Relaxed structures from a DFT study of Sb on Sn's site in free-standing monolayer SnO

They can include metastable forms and reference structures, such as a clean host or a free molecule. Learned potentials proposed many of the starting structures, and made any amorphous part.

A slab (O50SbSn49, charge +2, net moment 1 μB), relaxed in r2SCAN+rVV10:
100
Lattice="18.7767 0 0 0 18.7767 0 0 0 18" pbc="T T F"
Sn 13.281 1.735 7.802
Sn 9.452 1.775 7.817
Sn 5.548 1.93 7.805
Sn 16.93 1.974 7.763
Sn 1.737 2.087 7.76
Sn 9.523 5.414 7.789
Sn 5.692 5.521 7.806
Sn 13.156 5.584 7.846
Sn 1.8 5.79 7.84
Sn 9.427 9.385 7.779
Sn 16.968 12.998 7.841
Sn 5.623 13.177 7.827
Sn 13.072 13.267 7.813
Sn 9.278 13.359 7.781
Sn 17.051 16.693 7.758
Sn 1.862 16.79 7.767
Sn 13.222 16.861 7.8
Sn 5.494 17.036 7.8
Sn 9.31 17.012 7.81
Sn 16.773 5.821 7.857
Sn 1.965 9.32 7.872
Sn 5.779 9.273 7.86
Sn 12.972 9.499 7.925
Sn 16.804 9.463 7.882
Sn 2.003 12.947 7.853
O 1.661 0.077 8.796
O 9.484 7.374 8.828
O 9.319 11.395 8.819
O 17.136 18.692 8.798
O 11.419 1.711 8.937
O 7.48 1.854 8.883
O 3.539 1.992 8.928
O 13.275 3.621 8.928
O 16.856 3.874 8.908
O 7.645 5.439 8.937
O 3.76 5.651 8.913
O 13.011 7.57 8.942
O 18.768 9.393 8.92
O 5.774 11.191 8.916
O 15.007 13.143 8.92
O 11.136 13.355 8.949
O 1.929 14.888 8.912
O 5.512 15.136 8.913
O 15.241 16.797 8.913
O 11.282 16.936 8.87
O 7.347 17.065 8.944
O 15.196 1.761 9.018
O 1.703 3.938 8.992
O 18.636 5.851 9.002
O 5.824 7.364 9.002
O 3.955 9.249 9.002
O 14.803 9.531 9.03
O 12.95 11.423 9.016
O 0.13 12.928 8.993
O 17.072 14.848 8.995
O 9.251 15.219 9.046
O 3.593 17 9.028
O 9.379 0.004 9.123
O 5.448 0.14 9.056
O 18.694 1.957 9.134
O 9.518 3.561 9.061
O 5.589 3.719 9.081
O 11.358 5.482 9.077
O 14.927 5.711 9.129
O 16.721 7.687 9.12
O 7.654 9.306 9.067
O 11.148 9.464 9.14
O 2.043 11.093 9.122
O 3.858 13.049 9.111
O 7.431 13.274 9.058
O 13.183 15.08 9.08
O 0.101 16.813 9.133
O 13.323 18.64 9.067
O 1.904 7.55 9.178
O 16.854 11.236 9.18
Sb 0.01 18.774 9.958
Sn 3.595 0.116 10.138
Sn 7.686 7.342 10.097
Sn 7.572 11.312 10.107
Sn 11.092 11.451 10.149
Sn 15.185 18.658 10.137
Sn 7.425 0.075 10.186
Sn 7.564 3.639 10.175
Sn 11.396 3.574 10.186
Sn 15.052 3.727 10.18
Sn 3.663 3.823 10.16
Sn 18.664 3.95 10.197
Sn 3.862 7.432 10.202
Sn 11.211 7.441 10.167
Sn 14.861 7.614 10.231
Sn 18.707 7.628 10.242
Sn 3.921 11.147 10.224
Sn 0.067 11.155 10.24
Sn 14.906 11.367 10.204
Sn 0.116 14.825 10.197
Sn 3.738 15.024 10.176
Sn 15.109 14.974 10.158
Sn 7.38 15.19 10.172
Sn 11.205 15.156 10.171
Sn 11.339 18.705 10.184

A slab (O50SbSn49, charge +1), relaxed in r2SCAN+rVV10:
100
Lattice="18.7767 0 0 0 18.7767 0 0 0 18" pbc="T T F"
Sn 9.444 1.814 7.824
Sn 13.259 1.785 7.812
Sn 5.562 1.903 7.814
Sn 1.756 2.041 7.775
Sn 16.925 1.971 7.776
Sn 5.674 5.549 7.826
Sn 9.468 5.48 7.825
Sn 13.154 5.619 7.831
Sn 1.833 5.766 7.848
Sn 5.762 9.303 7.839
Sn 9.381 9.375 7.834
Sn 13.009 9.462 7.838
Sn 16.931 13.008 7.847
Sn 5.646 13.166 7.833
Sn 13.075 13.21 7.827
Sn 9.303 13.285 7.827
Sn 17.002 16.709 7.776
Sn 1.851 16.794 7.777
Sn 13.204 16.868 7.812
Sn 5.537 17.007 7.814
Sn 9.343 16.984 7.823
Sn 16.815 5.807 7.852
Sn 1.975 9.346 7.869
Sn 16.815 9.449 7.868
Sn 1.983 12.983 7.851
O 1.663 0.046 8.837
O 17.097 18.702 8.831
O 11.398 1.764 8.948
O 3.559 1.931 8.938
O 7.485 1.851 8.9
O 13.267 3.656 8.948
O 16.887 3.859 8.918
O 9.439 7.383 8.919
O 13.047 7.546 8.948
O 0.009 9.403 8.931
O 5.742 11.23 8.935
O 9.324 11.366 8.909
O 1.904 14.916 8.935
O 5.54 15.14 8.949
O 15.196 16.823 8.94
O 11.292 16.939 8.912
O 15.18 1.789 9.015
O 1.729 3.882 8.986
O 7.585 5.456 8.97
O 11.34 5.505 9.046
O 3.747 5.628 8.965
O 18.686 5.813 9.014
O 5.76 7.382 9.009
O 3.923 9.296 9.017
O 14.86 9.487 9.003
O 12.994 11.373 9.012
O 0.097 12.969 8.99
O 15.001 13.134 8.955
O 11.169 13.301 8.989
O 17.025 14.873 9.002
O 3.608 16.989 9.002
O 7.401 17.039 8.953
O 9.397 0.015 9.096
O 5.488 0.1 9.07
O 18.701 1.927 9.129
O 9.483 3.601 9.072
O 5.572 3.694 9.069
O 14.969 5.702 9.088
O 1.915 7.554 9.137
O 16.78 7.655 9.099
O 7.601 9.319 9.105
O 11.161 9.43 9.1
O 2.021 11.146 9.102
O 16.861 11.236 9.149
O 3.839 13.092 9.088
O 7.45 13.27 9.067
O 13.176 15.069 9.061
O 9.297 15.184 9.051
O 0.06 16.821 9.121
O 13.294 18.683 9.054
Sb 18.768 18.763 9.972
Sn 3.626 0.078 10.145
Sn 15.147 18.688 10.142
Sn 7.46 0.06 10.185
Sn 11.375 3.634 10.182
Sn 7.54 3.655 10.181
Sn 3.674 3.791 10.167
Sn 15.056 3.762 10.171
Sn 18.691 3.927 10.196
Sn 7.61 7.381 10.176
Sn 3.861 7.462 10.21
Sn 11.237 7.466 10.178
Sn 14.887 7.61 10.213
Sn 18.736 7.623 10.225
Sn 0.052 11.175 10.223
Sn 3.909 11.179 10.214
Sn 7.538 11.294 10.179
Sn 14.905 11.31 10.208
Sn 11.148 11.37 10.178
Sn 0.081 14.837 10.196
Sn 3.743 15.024 10.172
Sn 15.076 14.968 10.167
Sn 11.225 15.12 10.182
Sn 7.42 15.156 10.184
Sn 11.331 18.737 10.182

A slab (O50SbSn49, net moment 1 μB), relaxed in r2SCAN+rVV10:
100
Lattice="18.7767 0 0 0 18.7767 0 0 0 18" pbc="T T F"
Sn 1.992 16.78 7.679
Sn 16.78 16.782 7.679
Sn 1.767 1.71 7.848
Sn 17.01 1.712 7.849
Sn 1.791 5.697 7.837
Sn 16.989 5.699 7.837
Sn 5.636 9.327 7.839
Sn 13.139 9.322 7.839
Sn 1.864 9.564 7.843
Sn 16.915 9.561 7.842
Sn 1.993 13.194 7.789
Sn 16.78 13.192 7.79
Sn 5.529 1.877 7.933
Sn 13.247 1.882 7.933
Sn 9.388 2.058 7.921
Sn 9.386 5.54 7.895
Sn 5.419 5.582 7.884
Sn 13.355 5.584 7.884
Sn 9.386 9.179 7.856
Sn 5.825 13.134 7.853
Sn 9.39 13.128 7.907
Sn 12.953 13.13 7.854
Sn 5.776 17.022 7.958
Sn 9.391 17.05 7.979
Sn 13.002 17.023 7.958
O 18.774 16.279 8.148
O 18.774 13.24 8.802
O 1.756 3.688 8.852
O 17.024 3.69 8.852
O 7.337 5.544 8.931
O 11.435 5.545 8.929
O 1.809 7.663 8.945
O 16.973 7.663 8.947
O 9.388 11.099 8.927
O 7.462 2.055 9.018
O 11.314 2.059 9.017
O 5.49 7.46 9.04
O 13.284 7.458 9.044
O 7.523 9.184 9.023
O 11.25 9.181 9.022
O 3.749 9.477 8.993
O 15.028 9.472 8.99
O 0.002 9.62 9.042
O 5.782 11.194 8.985
O 12.995 11.188 8.985
O 3.971 13.145 8.961
O 14.804 13.14 8.965
O 2.101 15.023 8.989
O 16.669 15.022 8.987
O 5.825 15.062 8.98
O 9.391 15.092 9.027
O 12.953 15.061 8.976
O 9.39 0.235 9.088
O 0 1.703 9.137
O 3.531 1.703 9.067
O 15.246 1.708 9.068
O 5.363 3.707 9.102
O 13.412 3.712 9.103
O 3.538 5.647 9.132
O 15.24 5.65 9.128
O 0.002 5.705 9.101
O 9.385 7.282 9.14
O 1.945 11.436 9.072
O 16.831 11.432 9.072
O 3.938 16.944 9.082
O 14.837 16.947 9.087
O 1.667 18.455 9.091
O 17.107 18.458 9.091
O 5.667 0.14 9.231
O 13.11 0.145 9.23
O 7.623 13.1 9.177
O 11.157 13.098 9.178
O 7.59 17.06 9.239
O 11.191 17.061 9.241
O 9.386 3.865 9.27
Sn 18.774 15.14 9.928
Sn 0.001 3.723 10.164
Sn 3.516 3.698 10.207
Sn 15.261 3.702 10.207
Sn 7.425 7.372 10.202
Sn 11.346 7.371 10.202
Sn 3.639 7.589 10.199
Sn 15.139 7.588 10.199
Sn 0.002 7.674 10.181
Sn 7.579 11.13 10.198
Sn 11.197 11.127 10.198
Sn 3.86 11.326 10.175
Sn 14.916 11.32 10.175
Sn 0 11.5 10.17
Sn 3.912 15.019 10.17
Sn 14.862 15.018 10.171
Sn 7.55 0.197 10.321
Sn 11.228 0.199 10.321
Sn 7.388 3.815 10.254
Sn 11.386 3.818 10.254
Sn 7.582 15.051 10.276
Sn 11.198 15.051 10.275
Sb -0.001 18.572 10.295
Sn 3.725 18.699 10.287
Sn 15.05 18.704 10.288

A slab (O50SbSn49, net moment 1 μB), relaxed in r2SCAN+rVV10:
100
Lattice="18.7767 0 0 0 18.7767 0 0 0 18" pbc="T T F"
Sn 17.017 2.046 7.663
Sn 17.018 16.736 7.66
Sn 5.461 1.839 7.85
Sn 1.771 2.013 7.776
Sn 1.769 16.766 7.774
Sn 5.461 16.934 7.85
Sn 9.361 1.769 7.859
Sn 13.346 1.753 7.87
Sn 9.425 5.396 7.891
Sn 13.141 5.522 7.921
Sn 5.683 5.585 7.861
Sn 1.888 5.839 7.891
Sn 1.951 9.387 7.941
Sn 5.839 9.39 7.874
Sn 9.446 9.39 7.9
Sn 12.956 9.387 7.922
Sn 1.884 12.935 7.888
Sn 5.681 13.192 7.86
Sn 13.145 13.254 7.918
Sn 9.427 13.382 7.889
Sn 9.363 17.003 7.86
Sn 13.348 17.025 7.869
Sn 16.809 5.836 7.96
Sn 16.745 9.386 8.004
Sn 16.81 12.939 7.956
O 17.586 0.003 8.091
O 1.706 0.001 8.725
O 7.366 1.779 8.941
O 11.355 1.754 8.884
O 9.442 7.332 8.927
O 9.444 11.448 8.927
O 7.367 16.992 8.94
O 11.358 17.021 8.885
O 15.383 1.743 9.023
O 3.529 1.929 9.026
O 5.53 3.692 9.03
O 1.809 3.958 8.976
O 16.928 3.977 9.036
O 3.817 5.726 9.03
O 18.76 5.888 9.024
O 12.953 7.449 9.012
O 5.832 7.481 9.005
O 3.975 9.389 9.002
O 18.743 9.386 9.012
O 5.83 11.3 9.006
O 12.956 11.327 9.01
O 18.757 12.887 9.025
O 3.811 13.05 9.026
O 1.804 14.819 8.971
O 16.929 14.802 9.026
O 5.527 15.082 9.032
O 3.526 16.846 9.024
O 15.384 17.037 9.021
O 18.737 2.037 9.096
O 9.378 3.518 9.147
O 13.318 3.547 9.067
O 7.547 5.447 9.058
O 11.297 5.364 9.093
O 14.763 9.386 9.107
O 7.547 13.331 9.053
O 11.302 13.413 9.09
O 13.323 15.229 9.063
O 9.381 15.257 9.15
O 18.736 16.745 9.096
O 5.373 18.774 9.071
O 9.343 18.774 9.142
O 13.338 0.001 9.171
O 14.913 5.673 9.181
O 1.975 7.635 9.22
O 7.701 9.391 9.164
O 1.971 11.14 9.219
O 14.917 13.102 9.179
O 16.746 7.62 9.288
O 11.138 9.389 9.251
O 16.747 11.153 9.284
Sb 18.589 0.002 9.865
Sn 3.462 -0.001 10.141
Sn 11.349 -0.001 10.195
Sn 11.339 3.519 10.216
Sn 7.442 3.6 10.215
Sn 15.138 3.696 10.238
Sn 3.668 3.815 10.185
Sn 18.765 3.949 10.208
Sn 7.634 7.404 10.204
Sn 11.189 7.381 10.241
Sn 3.927 7.554 10.235
Sn 3.924 11.224 10.234
Sn 7.634 11.376 10.203
Sn 11.192 11.397 10.24
Sn 18.763 14.829 10.204
Sn 3.662 14.96 10.183
Sn 15.142 15.081 10.234
Sn 7.442 15.173 10.215
Sn 11.343 15.255 10.216
Sn 7.365 18.774 10.195
Sn 15.273 0.001 10.34
Sn 14.808 7.534 10.323
Sn 18.77 7.62 10.309
Sn 14.81 11.242 10.32
Sn 18.768 11.154 10.308

A slab (O50SbSn49, net moment 1 μB), relaxed in r2SCAN+rVV10:
100
Lattice="18.7767 0 0 0 18.7767 0 0 0 18" pbc="T T F"
Sn 16.695 16.683 7.562
Sn 16.893 1.847 7.743
Sn 13.284 2.016 7.746
Sn 16.851 13.076 7.744
Sn 13.102 16.841 7.74
Sn 5.615 1.828 7.849
Sn 9.539 2.001 7.792
Sn 5.449 5.431 7.837
Sn 1.841 5.608 7.847
Sn 9.341 5.579 7.786
Sn 13.262 5.782 7.776
Sn 17.064 5.777 7.848
Sn 9.204 9.22 7.786
Sn 5.592 9.344 7.789
Sn 13.09 9.336 7.797
Sn 2.025 9.527 7.789
Sn 17.029 9.502 7.808
Sn 12.949 12.942 7.754
Sn 9.332 13.109 7.798
Sn 2.022 13.277 7.752
Sn 5.77 13.284 7.784
Sn 1.821 16.901 7.762
Sn 9.518 17.026 7.806
Sn 1.701 1.705 7.898
Sn 5.755 17.069 7.852
O 16.531 18.634 8.404
O 18.617 16.552 8.469
O 13.255 0.076 8.817
O 11.315 5.711 8.837
O 5.712 11.33 8.83
O 14.852 12.948 8.806
O 0.088 13.23 8.821
O 12.97 14.845 8.806
O 3.567 1.67 8.937
O 7.603 1.951 8.867
O 13.3 3.945 8.926
O 7.352 5.449 8.896
O 5.469 7.339 8.887
O 1.98 7.593 8.864
O 11.093 9.228 8.874
O 15.082 9.443 8.864
O 9.213 11.119 8.871
O 2.064 11.445 8.949
O 3.939 13.308 8.947
O 9.451 15.092 8.877
O 9.589 0.173 8.974
O 11.461 2.045 8.951
O 15.126 2.027 8.96
O 1.668 3.562 8.951
O 17.032 3.894 8.958
O 15.185 5.818 8.95
O 9.217 7.346 9.036
O 17.089 7.688 9.03
O 0.192 9.571 8.961
O 11.097 12.984 9.046
O 16.711 14.815 8.995
O 2.012 15.123 8.964
O 5.794 15.209 8.971
O 14.853 16.696 8.989
O 3.855 17.047 8.959
O 11.357 16.964 9.048
O 7.686 17.089 9.006
O 5.469 3.563 9.122
O 9.468 3.818 9.07
O 3.581 5.452 9.117
O 13.189 7.579 9.084
O 7.345 9.23 9.057
O 3.842 9.459 9.077
O 12.976 11.094 9.054
O 16.973 11.331 9.056
O 7.568 13.219 9.083
O 5.736 0.117 9.17
O 0.129 5.745 9.156
O 18.514 1.678 9.283
O 1.652 18.559 9.278
Sn 15.103 18.69 9.946
Sn 18.688 15.074 9.968
Sn 11.463 0.121 10.117
Sn 11.413 3.888 10.119
Sn 15.144 3.882 10.114
Sn 7.341 7.335 10.14
Sn 11.204 7.462 10.131
Sn 11.082 11.094 10.135
Sn 7.455 11.226 10.133
Sn 14.973 11.231 10.116
Sn 0.136 11.439 10.116
Sn 3.897 11.409 10.124
Sn 14.848 14.831 10.073
Sn 11.248 14.975 10.115
Sn 3.861 15.155 10.126
Sn 7.704 0.145 10.178
Sn 3.579 3.57 10.205
Sn 7.508 3.702 10.161
Sn 3.724 7.496 10.158
Sn 15.128 7.639 10.153
Sn 0.163 7.699 10.177
Sn 7.635 15.148 10.155
Sn 18.727 3.828 10.254
Sn 3.815 18.739 10.256
Sb 0.042 0.071 10.438

A slab (O50SbSn49, net moment 1 μB), relaxed in r2SCAN+rVV10:
100
Lattice="18.7767 0 0 0 18.7767 0 0 0 18" pbc="T T F"
Sn 5.669 1.917 7.819
Sn 9.528 1.947 7.802
Sn 13.204 1.93 7.816
Sn 16.748 1.936 7.819
Sn 5.603 5.525 7.823
Sn 1.844 5.558 7.819
Sn 9.422 5.652 7.818
Sn 16.884 5.742 7.813
Sn 13.186 5.794 7.818
Sn 5.601 9.301 7.819
Sn 9.262 9.314 7.815
Sn 1.97 9.402 7.799
Sn 13.097 9.433 7.817
Sn 17 9.479 7.808
Sn 13.025 13.008 7.809
Sn 9.282 13.084 7.812
Sn 16.919 13.103 7.814
Sn 2.023 13.224 7.818
Sn 5.686 13.189 7.819
Sn 16.743 16.695 7.802
Sn 13.095 16.772 7.812
Sn 1.952 16.882 7.835
Sn 9.448 16.936 7.801
Sn 5.716 17.004 7.815
Sn 1.823 1.878 7.856
O 3.734 1.889 8.945
O 7.628 1.935 8.912
O 13.213 3.892 8.914
O 16.788 3.856 8.945
O 7.514 5.558 8.944
O 1.903 7.467 8.917
O 11.149 9.373 8.926
O 15.076 9.485 8.887
O 5.636 11.24 8.902
O 2.024 11.333 8.934
O 14.958 13.016 8.881
O 0.118 13.181 8.914
O 9.36 15.022 8.915
O 5.733 15.131 8.946
O 18.712 16.677 8.898
O 13.161 18.729 8.877
O 16.627 18.655 8.871
O 5.713 0.103 9.034
O 9.524 0.073 8.959
O 11.406 1.945 9.031
O 18.592 1.962 9.043
O 9.511 3.803 9.01
O 3.702 5.512 8.99
O 11.324 5.741 8.984
O 18.749 5.652 8.998
O 15.042 5.825 9.017
O 5.572 7.374 8.98
O 9.325 7.47 9.044
O 16.984 7.637 8.991
O 7.399 9.275 9.05
O 0.141 9.459 8.993
O 9.224 11.178 8.965
O 11.11 13.023 8.992
O 3.888 13.22 9.05
O 13.02 14.842 8.97
O 14.895 16.694 9.046
O 11.281 16.854 9.043
O 3.854 16.981 8.995
O 7.603 17.016 8.988
O 14.973 1.919 9.124
O 1.787 3.697 9.069
O 5.646 3.7 9.086
O 13.153 7.661 9.066
O 3.78 9.34 9.056
O 13.047 11.204 9.1
O 17.005 11.311 9.058
O 7.477 13.153 9.086
O 16.825 14.869 9.09
O 2.009 15.073 9.061
O 1.924 18.764 9.089
Sb 18.64 18.699 9.763
Sn 7.628 0.094 10.148
Sn 0.065 7.558 10.149
Sn 0.139 11.325 10.148
Sn 3.833 0.048 10.198
Sn 11.348 0.012 10.151
Sn 3.718 3.697 10.201
Sn 7.583 3.743 10.165
Sn 11.373 3.847 10.161
Sn 18.668 3.816 10.198
Sn 14.998 3.877 10.178
Sn 3.728 7.422 10.162
Sn 7.446 7.407 10.185
Sn 11.236 7.567 10.185
Sn 15.071 7.665 10.168
Sn 7.427 11.21 10.181
Sn 11.122 11.189 10.176
Sn 3.83 11.283 10.161
Sn 15.024 11.256 10.157
Sn 14.913 14.84 10.176
Sn 0.025 14.947 10.174
Sn 11.188 14.932 10.156
Sn 3.88 15.103 10.192
Sn 7.549 15.09 10.16
Sn 14.913 18.693 10.161

A slab (O50SbSn49, charge +1), relaxed in HSE06:
100
Lattice="18.8887 0 0 0 18.8887 0 0 0 18" pbc="T T F"
Sn 9.509 1.812 7.832
Sn 13.353 1.781 7.822
Sn 5.593 1.919 7.823
Sn 17.03 1.991 7.786
Sn 1.75 2.072 7.783
Sn 9.538 5.499 7.838
Sn 5.719 5.572 7.839
Sn 13.231 5.653 7.844
Sn 9.439 9.432 7.849
Sn 5.678 13.241 7.846
Sn 13.149 13.296 7.84
Sn 9.349 13.376 7.84
Sn 17.123 16.791 7.783
Sn 1.859 16.887 7.786
Sn 13.291 16.96 7.821
Sn 5.554 17.117 7.824
Sn 9.392 17.09 7.831
Sn 1.84 5.805 7.863
Sn 16.902 5.853 7.867
Sn 5.811 9.346 7.852
Sn 1.995 9.39 7.884
Sn 13.075 9.53 7.852
Sn 16.907 9.509 7.883
Sn 2.006 13.044 7.866
Sn 17.041 13.076 7.861
O 1.647 0.058 8.809
O 17.226 18.803 8.807
O 11.484 1.753 8.945
O 7.531 1.856 8.891
O 3.559 1.957 8.931
O 13.358 3.662 8.941
O 16.976 3.895 8.917
O 9.506 7.415 8.916
O 13.112 7.598 8.944
O 0.009 9.454 8.929
O 5.788 11.288 8.933
O 9.372 11.447 8.908
O 1.926 14.991 8.931
O 5.558 15.241 8.943
O 15.312 16.908 8.933
O 11.362 17.038 8.9
O 7.428 17.155 8.947
O 15.286 1.785 9.017
O 1.723 3.924 8.995
O 7.648 5.467 8.971
O 3.774 5.659 8.96
O 18.781 5.865 9.011
O 5.816 7.408 9.013
O 3.968 9.332 9.016
O 14.929 9.558 9.004
O 13.055 11.458 9.016
O 0.115 13.025 8.991
O 15.093 13.212 8.951
O 11.224 13.4 8.985
O 17.148 14.942 9.006
O 3.613 17.103 9.006
O 9.454 0.011 9.099
O 5.503 0.116 9.073
O 18.8 1.948 9.136
O 9.557 3.6 9.072
O 5.607 3.71 9.076
O 11.418 5.524 9.056
O 15.044 5.744 9.099
O 1.932 7.596 9.147
O 16.86 7.715 9.107
O 7.66 9.366 9.114
O 11.217 9.496 9.109
O 2.052 11.191 9.108
O 3.872 13.157 9.099
O 7.484 13.362 9.072
O 13.261 15.161 9.068
O 9.338 15.292 9.055
O 0.074 16.913 9.129
O 13.393 18.774 9.057
O 16.961 11.299 9.157
Sb 18.881 18.875 9.944
Sn 3.636 0.091 10.128
Sn 15.252 18.786 10.125
Sn 7.5 0.064 10.171
Sn 11.455 3.639 10.171
Sn 7.596 3.663 10.17
Sn 3.694 3.817 10.156
Sn 15.144 3.786 10.162
Sn 18.79 3.962 10.189
Sn 7.669 7.413 10.168
Sn 3.894 7.496 10.201
Sn 11.305 7.51 10.17
Sn 14.961 7.666 10.207
Sn 18.842 7.672 10.217
Sn 0.059 11.23 10.214
Sn 3.945 11.23 10.208
Sn 7.584 11.363 10.17
Sn 14.989 11.384 10.199
Sn 11.205 11.451 10.169
Sn 0.096 14.913 10.187
Sn 3.764 15.109 10.163
Sn 15.175 15.051 10.156
Sn 11.287 15.22 10.17
Sn 7.452 15.259 10.171
Sn 11.405 18.837 10.169

A slab (O50SbSn49, net moment 1 μB), relaxed in HSE06:
100
Lattice="18.8887 0 0 0 18.8887 0 0 0 18" pbc="T T F"
Sn 1.985 16.848 7.685
Sn 16.904 16.848 7.685
Sn 1.807 5.72 7.84
Sn 17.081 5.72 7.84
Sn 5.688 9.357 7.849
Sn 13.2 9.357 7.849
Sn 1.882 9.603 7.842
Sn 17.006 9.603 7.842
Sn 2.019 13.239 7.792
Sn 16.87 13.239 7.792
Sn 1.77 1.707 7.858
Sn 17.119 1.707 7.858
Sn 5.556 1.871 7.95
Sn 13.332 1.871 7.949
Sn 9.444 2.057 7.935
Sn 9.444 5.543 7.913
Sn 5.452 5.598 7.898
Sn 13.437 5.598 7.897
Sn 9.444 9.208 7.871
Sn 5.871 13.188 7.86
Sn 9.444 13.195 7.916
Sn 13.018 13.189 7.86
Sn 5.804 17.111 7.969
Sn 9.444 17.143 7.989
Sn 13.084 17.111 7.969
O 0 16.315 8.144
O 1.776 3.705 8.844
O 17.113 3.704 8.844
O 0 13.28 8.784
O 7.372 5.546 8.938
O 11.517 5.545 8.938
O 1.819 7.704 8.941
O 17.068 7.704 8.941
O 9.444 11.149 8.917
O 7.503 2.058 9.018
O 11.385 2.058 9.018
O 5.531 7.487 9.046
O 13.358 7.487 9.045
O 7.587 9.207 9.037
O 11.302 9.207 9.037
O 3.784 9.517 8.975
O 15.104 9.517 8.975
O 0 9.668 9.022
O 5.84 11.231 8.981
O 13.049 11.231 8.981
O 4.017 13.19 8.958
O 14.871 13.191 8.958
O 2.131 15.076 8.98
O 5.864 15.139 8.967
O 13.024 15.139 8.968
O 16.758 15.076 8.98
O 9.444 15.178 9.031
O 9.444 0.229 9.088
O 0 1.725 9.123
O 3.53 1.679 9.073
O 15.358 1.679 9.073
O 5.373 3.706 9.098
O 13.516 3.705 9.098
O 0 5.73 9.077
O 3.558 5.678 9.133
O 15.33 5.678 9.133
O 9.445 7.281 9.146
O 1.969 11.482 9.07
O 16.92 11.482 9.07
O 3.97 17.033 9.093
O 14.919 17.033 9.092
O 1.637 18.527 9.077
O 17.252 18.527 9.077
O 5.698 0.138 9.25
O 13.19 0.137 9.25
O 7.673 13.166 9.178
O 11.215 13.166 9.178
O 7.631 17.158 9.235
O 11.257 17.158 9.235
O 9.444 3.87 9.286
Sn 0 15.172 9.91
Sn 0 3.727 10.137
Sn 0 11.539 10.148
Sn 3.528 3.711 10.196
Sn 15.36 3.711 10.196
Sn 11.455 3.816 10.25
Sn 7.475 7.388 10.199
Sn 11.414 7.387 10.199
Sn 3.664 7.623 10.185
Sn 15.224 7.623 10.185
Sn -0.001 7.706 10.156
Sn 7.634 11.18 10.188
Sn 11.255 11.18 10.188
Sn 3.895 11.366 10.158
Sn 14.994 11.367 10.158
Sn 3.944 15.086 10.153
Sn 14.945 15.087 10.153
Sn 7.595 0.185 10.315
Sn 11.293 0.185 10.315
Sn 7.433 3.816 10.25
Sn 7.625 15.13 10.261
Sn 11.263 15.131 10.261
Sb 0 18.627 10.286
Sn 3.755 18.794 10.283
Sn 15.134 18.794 10.283

A slab (O50SbSn49, net moment 1 μB), relaxed in HSE06:
100
Lattice="18.8887 0 0 0 18.8887 0 0 0 18" pbc="T T F"
Sn 17.135 2.046 7.668
Sn 17.135 16.843 7.671
Sn 5.504 1.854 7.833
Sn 1.792 2.025 7.771
Sn 1.791 16.864 7.773
Sn 5.503 17.033 7.834
Sn 9.434 1.78 7.851
Sn 13.444 1.759 7.879
Sn 9.495 5.424 7.887
Sn 5.729 5.622 7.852
Sn 13.232 5.556 7.927
Sn 1.908 5.88 7.888
Sn 1.972 9.445 7.941
Sn 5.891 9.446 7.87
Sn 9.517 9.446 7.902
Sn 13.041 9.445 7.929
Sn 1.906 13.009 7.891
Sn 5.728 13.268 7.854
Sn 13.234 13.334 7.931
Sn 9.497 13.466 7.89
Sn 9.434 17.107 7.852
Sn 13.445 17.129 7.881
Sn 16.918 5.873 7.967
Sn 16.851 9.445 8.015
Sn 16.919 13.017 7.972
O 17.716 0 8.078
O 1.73 0 8.707
O 7.415 1.79 8.915
O 11.436 1.762 8.874
O 9.514 7.365 8.917
O 9.515 11.526 8.919
O 7.415 17.098 8.915
O 11.437 17.126 8.876
O 5.409 0 9.038
O 15.501 1.747 9.022
O 3.557 1.945 9.002
O 5.569 3.716 9.004
O 1.829 3.991 8.96
O 17.041 4.016 9.038
O 7.603 5.473 9.038
O 3.854 5.768 9.012
O 18.884 5.934 9.015
O 5.888 7.526 8.99
O 13.032 7.495 9.007
O 4.02 9.445 8.983
O 18.862 9.444 9.008
O 5.887 11.364 8.992
O 13.033 11.395 9.01
O 18.883 12.955 9.02
O 3.852 13.121 9.014
O 7.603 13.417 9.038
O 1.828 14.899 8.963
O 17.041 14.873 9.043
O 5.567 15.173 9.007
O 3.556 16.944 9.004
O 15.502 17.142 9.025
O 9.407 -0.001 9.118
O 18.86 2.047 9.088
O 9.444 3.532 9.131
O 13.42 3.558 9.061
O 11.38 5.382 9.082
O 14.852 9.444 9.104
O 11.382 13.508 9.085
O 13.421 15.331 9.066
O 9.445 15.356 9.134
O 18.86 16.843 9.091
O 13.432 0.001 9.171
O 15.005 5.712 9.182
O 2.001 7.688 9.208
O 7.77 9.446 9.152
O 11.207 9.445 9.248
O 2 11.2 9.21
O 15.006 13.178 9.188
O 16.849 7.669 9.284
O 16.849 11.219 9.287
Sb 18.72 0.001 9.837
Sn 3.5 0 10.107
Sn 7.417 0 10.157
Sn 11.43 0 10.172
Sn 11.415 3.536 10.195
Sn 7.494 3.618 10.182
Sn 15.241 3.722 10.226
Sn 3.702 3.841 10.153
Sn 0.003 3.976 10.187
Sn 7.692 7.444 10.179
Sn 11.264 7.426 10.223
Sn 3.964 7.602 10.207
Sn 3.963 11.287 10.209
Sn 7.692 11.446 10.18
Sn 11.265 11.463 10.225
Sn 0.003 14.915 10.191
Sn 3.701 15.049 10.155
Sn 15.242 15.168 10.23
Sn 7.494 15.27 10.184
Sn 11.416 15.354 10.198
Sn 15.396 0.001 10.332
Sn 14.904 7.58 10.31
Sn 0.005 7.668 10.291
Sn 0.005 11.219 10.293
Sn 14.904 11.307 10.313
